Relaxed structures: amorphous Ge45Si8Se28S19

A learned potential made each cell by melting and quenching, and DFT then relaxed it at 0 K.

A cell of the glass, with its volume free (45 Ge, 19 S, 28 Se and 8 Si atoms), relaxed in r2SCAN+rVV10:
100
Lattice="13.6098 0 0 0 13.6098 0 0 0 13.6098" pbc="T T T"
Si 4.863 11.68 0.04
Ge 10.401 11.668 0.018
S 10.964 2.862 0.146
Ge 2.503 8.399 0.136
Ge 6.604 9.317 0.156
S 2.767 11.851 0.474
Ge 12.095 7.635 0.609
Ge 0.199 9.438 0.636
Ge 6.719 3.263 0.681
Se 2.389 1.63 1.23
Se 8.305 0.925 1.288
Ge 5.813 7.244 1.293
Ge 8.272 6.877 1.758
Se 6.078 11.041 1.805
S 13.175 4.248 2
Se 3.191 4.913 2.029
Ge 4.502 2.743 2.057
Ge 9.935 12.901 2.078
Ge 7.991 4.596 2.57
Ge 12.393 6.305 2.706
Ge 2.757 7.807 2.832
Ge 0.132 10.649 2.816
Se 11.677 0.628 3.112
Si 1.242 4.607 3.25
Se 9.086 8.013 3.722
Se 2.397 10.177 3.743
S 9.203 11.708 3.747
Ge 0.295 13.046 3.676
S 0.823 6.685 3.848
S 12.193 9.439 3.895
S 4.774 1.999 4.139
Se 9.855 3.902 4.121
S 6.472 5.284 4.135
Ge 3.417 0.107 4.382
Se 5.904 8.705 4.736
Se 1.333 3.132 4.886
Ge 11.437 5.615 4.946
Si 7.459 7.001 4.942
Se 8.33 1.111 5.099
Ge 3.748 7.655 5.185
Ge 10.455 13.22 5.159
S 5.417 12.386 5.574
S 13.432 12.277 5.844
Ge 12.458 10.261 5.966
Ge 8.262 3.471 6.1
S 3.983 5.63 6.137
Ge 2.632 9.661 6.277
Ge 13.425 4.514 6.445
Ge 10.402 7.265 6.623
Se 2.743 0.65 6.835
S 8.198 6.552 6.875
Se 0.421 8.611 6.852
Ge 5.432 10.336 6.872
S 12.339 2.584 7.178
Ge 10.376 9.752 7.247
Ge 8.047 13.602 7.207
Ge 7.986 11.021 7.388
Si 4.766 13.398 7.368
Ge 10.203 2.935 7.821
Ge 2.038 11.769 7.986
S 6.235 1.127 8.067
Si 3.685 5.913 8.227
Se 11.699 6.05 8.329
Se 9.871 0.662 8.562
S 3.482 7.949 8.797
S 2.093 4.685 8.872
Se 4.331 11.839 8.968
S 5.386 4.997 9.244
Ge 1.16 7.873 9.392
Ge 3.776 3.108 9.512
Ge 11.142 9.608 9.597
Se 13.058 13.238 9.595
Se 7.714 11.518 9.733
Se 7.764 7.761 10.192
Ge 9.815 4.035 10.292
Se 1.529 10.159 10.347
Ge 11.579 7.315 10.359
Ge 12.921 11.032 10.544
Ge 8.944 9.78 10.696
Se 0.209 2.865 11.135
S 2.472 0.352 11.231
Ge 9.455 6.427 11.239
Si 0.362 0.603 11.437
Se 8.138 2.664 11.466
Ge 4.609 5.862 11.504
Ge 11.752 3.914 11.912
Se 9.978 13.255 11.887
Se 5.168 10.157 12.012
Se 3.978 3.5 12.068
Se 1.619 6.546 12.244
Ge 12.806 6.26 12.301
Si 9.433 1.559 12.988
Ge 12.712 11.24 12.981
S 5.241 0.111 13.052
Se 6.537 5.596 13.126
Ge 8.926 9.775 13.12
Si 3.13 0.162 13.251
Ge 1.839 3.964 13.363
Ge 9.744 7.513 13.543
Se 13.35 13.513 13.509

A cell of the glass, with its volume free (45 Ge, 19 S, 28 Se and 8 Si atoms), relaxed in r2SCAN+rVV10:
100
Lattice="13.6409 0 0 0 13.6409 0 0 0 13.6409" pbc="T T T"
Ge 1.072 0.649 0.217
Si 1.657 6.072 0.222
Se 2.96 7.903 0.166
Ge 12.278 0.095 0.311
Se 13.032 6.105 0.463
Ge 11.636 11.364 0.598
Se 7.122 7.821 0.704
Ge 7.254 11.405 0.736
Ge 7.313 0.214 1.149
Se 2.438 11.239 1.191
Se 10.523 3.673 1.353
Ge 13.631 4.091 1.822
S 2.308 4.818 1.821
Ge 5.086 0.944 1.897
Ge 11.221 1.503 2.133
Se 1.431 1.03 2.632
S 10.124 8.559 2.594
Si 7.976 8.715 2.685
S 5.227 2.999 2.776
Ge 8.954 0.813 2.899
Ge 11.07 10.626 2.915
Si 2.536 12.725 2.942
S 7.462 10.751 2.961
Si 2.393 9.889 3.098
S 1.207 8.164 3.151
S 4.424 9.561 3.581
S 4.532 13.165 3.559
Ge 2.903 6.54 3.767
Ge 9.779 12.414 4.003
S 7.304 7.296 4.075
Ge 12.598 2.134 4.24
Ge 8.282 2.774 4.373
S 1.642 11.463 4.419
Se 11.723 6.151 4.657
Se 12.167 13.292 4.692
Se 12.402 9.902 4.755
Si 5.136 2.717 4.912
Ge 10.718 8.271 5.225
S 1.58 5.385 5.396
Ge 3.747 8.499 5.506
S 3.159 2.247 5.631
Ge 10.479 2.566 5.61
Se 5.253 4.921 5.564
Se 6.759 1.453 5.819
Ge 8.306 8.046 6.041
Si 3.152 4.302 6.242
Se 9.321 11.79 6.269
Ge 10.745 4.916 6.378
Ge 11.329 12.947 6.94
S 8.71 5.888 7.022
Ge 5.747 8.749 7.082
Se 6.068 11.236 7.117
Ge 3.54 10.654 7.156
Se 0.843 8.418 7.46
Se 10.85 1.477 7.772
Se 10.901 8.85 7.841
Se 3.774 0.701 8.547
Se 3.255 4.686 8.533
Se 12.04 5.375 8.452
Si 12.669 7.628 8.511
Ge 13.156 11.971 8.461
S 4.217 9.214 8.881
Ge 9.656 6.748 9.139
Ge 2.056 11.919 9.321
Se 7.029 3.472 9.393
Ge 2.315 7.834 9.447
S 8.746 12.677 9.427
Se 0.506 2.628 9.457
Ge 6.773 11.523 9.499
Ge 2.927 2.649 9.738
Se 6.814 7.337 9.713
Ge 13.328 0.36 9.961
Ge 5.357 13.472 10.167
S 12.013 11.124 10.311
S 12.785 7.65 10.674
Se 1.883 9.928 10.917
Ge 6.383 1.855 11.004
Ge 7.085 5.24 11.039
Se 10.942 2.767 11.138
Ge 6.932 9.416 11.109
Si 13.25 9.687 11.233
S 1.387 13.221 11.205
Ge 11.536 0.503 11.629
Ge 13.165 4.159 11.576
Se 9.365 9.278 11.631
Ge 9.313 13.13 11.571
Ge 3.771 6.867 11.713
Ge 9.345 5.59 11.759
Ge 4.274 2.734 11.882
S 2.034 5.307 11.898
Se 4.519 12.639 12.265
Ge 8.033 1.298 12.706
Se 5.283 4.796 12.688
Ge 9.399 3.391 12.924
Ge 9.397 11.214 13.122
S 0.473 2.833 13.388
Ge 9.518 7.484 13.41
Ge 5.615 9.705 13.383
Ge 3.601 0.903 13.483
Se 12.969 9.537 13.493

A cell of the glass, with its volume free (45 Ge, 19 S, 28 Se and 8 Si atoms), relaxed in r2SCAN+rVV10:
100
Lattice="13.6842 0 0 0 13.6842 0 0 0 13.6842" pbc="T T T"
Ge 11.827 3.862 0.108
Se 1.365 7.495 0.283
Ge 4.663 10.234 0.334
Se 1.37 12.052 0.283
Ge 11.746 6.249 0.735
Ge 9.47 7.128 0.734
Se 6.417 8.605 0.658
Se 5.672 2.517 1.045
Ge 7.783 5.245 1.004
Ge 10.995 11.873 1.007
Ge 6.562 0.256 1.585
S 0.75 1.593 1.607
Ge 12.193 2.045 1.791
Ge 5.277 6.482 1.769
Se 9.296 3.553 1.978
Ge 7.734 10.167 2.043
Se 11.63 9.925 2.316
Se 3.289 10.078 2.302
Se 2.88 4.286 2.417
Ge 1.697 6.391 2.546
Ge 9.599 8.594 2.714
Ge 12.943 5.947 2.903
Ge 11.06 13.653 2.854
Ge 3.591 7.852 3.077
Se 4.755 13.161 3.083
Ge 8.623 0.598 3.361
Se 7.024 6.509 3.575
Se 12.545 3.596 3.747
Ge 6.328 11.425 3.797
Ge 10.11 4.408 4.122
S 5.442 2.911 4.171
Si 3.39 3.463 4.504
Se 0.769 10.275 4.463
Ge 10.138 7.007 4.646
Ge 12.691 12.132 4.689
Se 12.531 7.189 4.87
Se 8.064 12.493 4.99
Se 2.456 1.536 5.1
Ge 8.718 2.501 5.146
Ge 4.854 0.802 5.36
Ge 4.153 7.961 5.45
Ge 4.93 10.297 5.526
Ge 6.725 3.956 5.908
Ge 6.323 6.588 5.921
S 3.163 4.973 6.021
S 11.118 11.133 6.139
Si 1.534 10.133 6.547
Se 3.286 11.773 6.63
Se 13.595 13.486 6.65
Ge 10.919 4.281 6.87
Ge 8.764 7.204 6.859
Se 10.071 1.811 7.105
Se 2.49 8.163 7.159
S 6.241 9.789 7.359
S 5.561 2.811 7.599
Si 12.44 11.812 7.635
Si 4.123 4.314 7.862
S 8.976 5.122 7.886
S 0.126 10.186 8.156
Ge 7.915 11.305 8.191
S 12.78 4.405 8.385
Se 6.102 13.105 8.386
Se 9.696 8.704 8.747
S 4.969 6.055 8.793
Ge 4.692 10.999 8.878
Ge 8.612 2.565 9.045
S 2.728 3.79 9.404
Ge 11.859 7.672 9.629
Se 11.483 12.47 9.597
Ge 13.331 0.502 9.866
Se 1.626 12.599 10.116
Ge 7.596 0.241 10.201
Si 3.458 5.614 10.238
Si 11.956 4.258 10.279
S 10.698 2.452 10.404
S 1.97 7.127 10.42
Ge 8.05 7.962 10.532
Se 6.893 10.252 10.451
Se 5.695 1.675 10.946
S 10.761 5.893 10.908
Ge 3.778 13.509 11.458
Ge 0.985 10.786 11.652
Se 11.715 9.056 11.761
Se 13.516 3.853 11.921
Ge 7.348 12.069 12.005
S 3.849 9.313 12.067
S 8.049 4.298 12.229
S 4.19 5.645 12.257
Ge 13.045 6.819 12.345
Si 2.945 7.405 12.305
S 12.816 0.538 12.359
S 2.635 1.544 12.531
Ge 9.937 3.036 12.499
Ge 9.429 8.755 12.549
Ge 6.934 2.369 12.82
Ge 12.702 11.902 12.819
Se 8.912 0.995 13.182
Ge 5.316 12.59 13.361
Si 1.019 0.588 13.455
Ge 8.922 10.985 13.616

A cell of the glass, with its volume free (45 Ge, 19 S, 28 Se and 8 Si atoms), relaxed in r2SCAN+rVV10:
100
Lattice="13.5034 0 0 0 13.5034 0 0 0 13.5034" pbc="T T T"
Ge 8.456 9.327 0.129
Se 12.452 10.472 0.129
Ge 5.595 12.455 0.067
S 0.439 6.777 0.346
Ge 6.097 4.679 0.393
Ge 1.444 9.092 0.441
Se 3.766 3.88 0.675
Se 12.645 3.023 0.813
Ge 10.928 8.579 0.847
Ge 7.499 2.644 1.112
Si 5.352 8.126 1.087
Se 1.237 0.545 1.342
Se 8.413 11.623 1.255
S 3.329 7.492 1.378
S 6.732 6.602 1.575
Se 5.805 0.898 1.814
Se 9.671 4.998 1.829
Ge 11.49 1.166 2.019
S 3.002 11.3 2.16
Ge 4.019 2.493 2.679
Ge 9.477 2.741 2.698
Ge 12.374 5.248 2.684
S 5.719 9.55 2.698
Si 1.466 12.485 3.014
Se 11.56 7.904 3.088
Se 12.911 11.432 3.313
Ge 0.579 8.249 3.445
S 5.506 3.921 3.609
Se 1.374 5.779 3.636
Ge 3.556 9.686 3.821
Ge 12.709 2.064 4.172
Ge 1.845 2.216 4.201
Ge 7.309 8.516 4.28
Ge 6.522 12.703 4.591
S 11.924 4.109 4.696
Se 9.575 0.06 4.988
Ge 8.691 3.234 5.031
Se 2.043 13.42 4.995
Se 5.688 6.832 5.054
Si 6.334 2.847 5.266
S 10.208 10.138 5.253
S 4.568 11.221 5.318
S 8.958 5.442 5.539
S 5.41 0.994 5.605
Ge 12.418 10.749 5.588
Se 13.121 8.423 5.946
Ge 1.437 5.29 6.01
Se 2.783 3.286 6.115
Ge 6.105 9.767 6.3
Si 9.45 11.761 6.366
Si 7.085 5.783 6.494
Ge 12.339 1.29 6.598
Ge 9.884 1.84 6.7
Se 2.966 7.128 6.669
Se 7.278 11.848 7.001
Se 6.017 3.951 7.241
Ge 12.933 5.072 7.511
Ge 12.486 12.439 7.516
Ge 1.301 8.421 7.709
Se 2.403 10.575 7.812
S 7.237 7.042 8.242
S 10.419 11.896 8.242
Ge 13.305 2.688 8.279
S 3.437 0.352 8.515
Ge 4.685 9.478 8.527
Se 8.534 1.145 8.628
Se 10.391 7.918 8.923
S 9.728 4.496 9.12
Ge 1.92 1.846 9.34
S 3.313 5.07 9.328
Ge 1.09 5.419 9.373
Si 8.838 6.387 9.532
S 5.452 11.377 9.77
Ge 13.25 11.877 9.909
Ge 0.751 7.718 10.002
Ge 8.429 2.94 10.151
Ge 2.008 10.925 10.243
Si 3.75 12.565 10.178
Ge 12.21 2.617 10.571
Se 6.117 3.426 10.563
Ge 4.649 7.855 10.675
Ge 11.956 7.94 10.72
Se 0.349 0.521 10.996
Ge 3.059 3.409 10.978
Ge 11.741 10.33 11.349
Se 0.521 4.18 11.419
Se 9.246 10.56 11.413
Ge 2.372 8.799 11.47
Ge 6.021 5.645 11.589
S 8.234 6.498 11.566
Se 7.09 0.037 11.864
S 3.759 0.107 12.104
Se 10.569 0.452 12.521
Ge 9.064 2.411 12.531
Se 5.575 9.34 12.673
Si 8.874 12.47 12.716
Ge 11.758 6.655 12.89
Ge 1.707 12.598 12.889
Ge 2.615 6.14 13.034
Ge 10.796 4.22 13.279

A cell of the glass, with its volume free (45 Ge, 19 S, 28 Se and 8 Si atoms), relaxed in r2SCAN+rVV10:
100
Lattice="13.6812 0 0 0 13.6812 0 0 0 13.6812" pbc="T T T"
S 10.64 0.87 0.025
Ge 11.447 3.086 0.077
S 12.266 9.302 0.134
S 10.616 6.358 0.165
Se 0.674 6.624 0.237
Si 4.582 7.646 0.417
Ge 0.127 2.802 0.523
Ge 3.812 13.643 0.511
Si 11.238 7.913 1.377
Ge 9.573 11.083 1.368
Ge 7.315 12.115 1.386
Ge 9.901 4.503 1.493
Ge 7.873 0.849 1.675
Ge 1.036 4.783 1.727
Ge 0.691 8.75 1.711
Ge 3.36 3.925 1.782
Ge 13.599 12.294 1.764
Ge 13.296 1.095 2.31
S 4.134 7.465 2.472
Se 9.488 8.83 2.565
Se 6.101 2.076 2.707
Se 7.208 5.527 2.704
Se 5.934 10.65 2.729
Ge 4.415 0.398 2.887
S 12.668 7.545 3.005
S 11.457 2.168 3.222
Ge 4.839 5.423 3.187
Ge 10.881 12.141 3.214
Ge 9.762 0.67 3.311
Ge 2.844 2.159 3.494
Ge 13.125 5.17 3.695
Se 2.457 11.819 4.138
Si 4.711 12.041 4.055
S 0.766 1.76 4.178
Ge 2.18 9.36 4.355
Ge 11.202 9.69 4.438
Si 7.879 5.55 4.883
Se 9.123 11.186 4.854
S 9.821 4.687 5.005
Se 1.242 6.1 5.268
S 4.388 8.925 5.383
Se 8.858 1.028 5.549
S 7.827 7.546 5.606
Se 3.507 2.87 5.716
Ge 4.541 5.289 5.777
S 5.615 12.17 6.026
S 6.644 4.283 6.085
S 0.677 9.753 6.062
Si 9.807 12.805 6.318
Ge 11.09 7.901 6.418
Ge 13.57 7.729 6.578
S 11.938 12.809 6.563
Ge 0.996 3.716 6.743
Si 4.867 10.329 6.844
Ge 10.384 5.656 6.981
Ge 3.206 0.645 7.118
Ge 6.346 7.017 7.363
Se 12.154 4.298 7.948
Ge 2.904 6.969 7.926
Se 6.647 9.549 8.212
Se 1.089 1.231 8.257
Se 5.35 1.543 8.424
S 10.7 8.923 8.4
Se 9.159 12.247 8.416
Ge 8.371 5.824 8.484
Se 3.259 10.631 8.457
Si 11.421 12.63 8.643
Se 2.519 4.552 8.722
S 0.619 7.57 8.759
Se 8.153 3.51 9.459
Ge 5.466 3.889 9.561
Ge 12.862 5.882 9.72
S 12.775 11.356 9.682
Se 11.443 0.824 9.905
S 4.256 7.311 9.889
Ge 4.814 9.477 9.875
Ge 11.401 7.961 10.401
Si 5.035 0.658 10.503
Ge 1.351 0.781 10.618
Se 9.021 6.803 10.685
Ge 1.251 4.915 10.826
S 3.277 13.228 10.792
Se 6.713 12.909 10.98
Ge 13.007 13.134 11.112
Se 11.407 3.747 11.44
Ge 9.199 4.518 11.402
Se 5.391 2.547 11.807
Ge 2.262 7.035 11.854
Ge 1.43 2.746 12.104
Ge 5.187 10.073 12.36
Ge 10.499 10.64 12.775
Ge 8.351 1.448 12.886
Se 4.14 5.766 12.925
Ge 5.747 12.32 13.158
Se 8.066 4.014 13.449
Se 6.638 8.457 13.396
Ge 12.007 12.649 13.362
Ge 3.487 2.361 13.452
Se 3.224 9.429 13.563
Se 1.648 12.761 13.652

A cell of the glass, with its volume free (45 Ge, 19 S, 28 Se and 8 Si atoms), relaxed in r2SCAN+rVV10:
100
Lattice="13.5201 0 0 0 13.5201 0 0 0 13.5201" pbc="T T T"
Se 4.292 5.688 0.128
Si 1.492 1.514 0.186
Ge 10.796 11.715 0.296
Se 3.65 0.755 0.49
Se 6.827 1.444 0.598
Ge 12.316 9.751 0.713
S 1.568 3.487 0.873
S 8.57 11.636 0.981
Ge 12.933 4.428 1.096
Ge 0.945 11.11 1.222
Ge 11.684 7.248 1.373
Ge 10.564 2.134 1.684
Ge 0.372 13.477 1.682
Se 9.232 8.029 1.943
Ge 11.462 13.395 1.925
Se 7.264 4.501 1.999
Ge 4.978 11.447 2.159
Ge 9.561 5.491 2.296
Ge 5.538 7.794 2.458
Ge 8.148 2.158 2.579
Ge 3.571 1.182 2.8
Se 2.978 8.18 2.762
Ge 2.637 10.64 3.007
Se 4.04 3.545 3.112
Se 12.224 3.065 3.233
S 1.573 0.549 3.606
Se 6.404 9.878 3.574
Ge 10.611 11.821 3.697
Se 5.361 13.398 3.763
Se 0.62 5.684 4.011
Ge 9.759 9.311 4.008
S 12.109 8.884 4.164
Ge 6.374 3.758 4.319
Ge 5.691 6.205 4.504
Si 2.128 7.183 4.672
S 9.064 13.152 4.71
Se 9.404 5.438 4.796
Ge 2.247 3.889 4.976
Ge 1.346 10.982 5.168
Ge 12.315 11.101 5.364
S 12.345 0.334 5.643
Ge 11.488 4.065 5.55
Se 3.632 5.94 5.898
Ge 9.257 7.596 5.97
Ge 5.793 9.849 6.032
Si 10.29 0.605 6.147
S 4.105 1.839 6.222
S 9.704 2.625 6.232
Se 1.456 8.714 6.244
Se 6.727 7.491 6.29
Ge 12.415 7.866 6.338
Ge 4.867 13.11 6.254
Se 8.005 10.556 6.829
Ge 2.705 11.968 7.029
Ge 13.276 1.935 7.118
Se 11.975 9.949 7.668
S 1.473 0.324 7.92
Ge 6.697 0.56 8.024
Si 3.187 1.656 8.103
S 9.983 13.402 8.123
Ge 9.303 6.793 8.39
Se 2.294 3.704 8.548
Se 6.48 4.322 8.457
Se 11.214 5.149 8.562
Ge 7.283 11.684 8.813
Ge 11.577 1.316 9.068
Ge 10.403 8.799 9.216
Ge 7.992 2.492 9.307
Ge 0.031 6.17 9.47
Se 5.327 10.171 9.451
Se 4.672 0.759 9.558
Ge 6.973 6.585 9.585
Ge 2.939 11.465 9.587
S 1.792 9.368 9.682
Ge 10.294 3.338 10.041
Se 3.918 6.657 10.234
Ge 9.089 10.607 10.203
Se 12.406 13.111 10.564
Ge 11.969 7.706 10.766
Ge 1.979 3.593 10.951
Ge 6.483 3.685 10.989
S 0.154 4.797 11.326
Se 1.415 1.344 11.418
Ge 4.184 4.582 11.508
Ge 10.439 12.231 11.467
S 7.484 5.632 11.625
Si 6.065 10.21 11.648
Si 1.301 9.569 11.694
S 9.09 0.492 11.845
Se 8.025 9.131 11.798
S 12.654 9.698 11.859
S 6.015 12.295 12.133
Si 3.718 7.451 12.365
Ge 9.883 4.144 12.483
Se 10.759 6.604 12.579
Se 2.056 11.502 12.585
S 1.663 7.828 12.871
S 4.699 9.264 12.991
Si 7.726 13.106 13.214
S 11.762 2.767 13.313
